Relaxed surfaces of BiS2 (C2/m)

Miller indices refer to the conventional cell with roughly a = 11.0 Å, b = 4.0 Å, c = 9.2 Å, beta = 131.7°. A slab's termination, or an adsorbate's site, needn't be the most stable one. Unless it was free, the lattice is the bulk crystal's, which may come from another functional.

A (20-1) slab (6 Bi and 12 S atoms), relaxed in r2SCAN+rVV10:
18
Lattice="4.025 0 0 -2.0125 6.9788 0 0 0 27.5285" pbc="T T F"
S 0 2.298 7.266
Bi 2.012 4.267 7.3
S 0 6.287 7.616
S 0 6.947 9.565
Bi 0 1.937 9.804
S 2.012 4.007 9.792
S 2.012 2.63 12.522
Bi 0 4.679 12.473
S 2.012 6.665 12.78
S 0 0.314 14.748
S 0 4.349 15.007
Bi 2.012 2.3 15.056
S 0 2.971 17.737
Bi 2.012 5.042 17.724
S 2.012 0.032 17.963
S 2.012 0.691 19.912
Bi 0 2.711 20.228
S 2.012 4.681 20.262

A (51-4) slab (12 Bi and 24 S atoms), relaxed in r2SCAN+rVV10:
36
Lattice="9.2279 0 0 -2.3896 9.0563 0 0 0 25.3592" pbc="T T F"
S -0.63 3.467 7.285
Bi 5.435 3.288 7.428
S 2.894 2.718 7.469
Bi -0.704 5.653 8.863
S 5.967 1.543 9.086
S 5.471 5.343 9.128
S 1.963 5.83 9.123
Bi 8.665 1.902 9.267
S 2.412 2.036 9.343
S -0.715 4.03 10.826
Bi 1.762 8.214 10.768
S -1.032 7.738 10.914
S 4.615 8.326 10.903
S 5.011 4.542 10.962
Bi 2.272 4.175 11.076
Bi 6.745 1.563 12.457
S 3.905 1.325 12.588
S 0.348 1.712 12.617
S 2.019 6.617 12.742
S -1.537 7.004 12.771
Bi 4.85 6.767 12.903
Bi 0.095 4.154 14.283
S 3.4 0.591 14.445
S 6.584 3.788 14.398
S 6.98 0.004 14.457
S 3.082 4.299 14.533
Bi 0.606 0.116 14.591
S -0.045 6.294 16.016
Bi 2.93 6.427 16.092
S 0.405 2.5 16.236
S 6.125 2.986 16.232
S 5.628 6.786 16.273
Bi 3.071 2.677 16.496
Bi 6.16 5.042 17.931
S -0.526 5.612 17.89
S 2.997 4.862 18.074
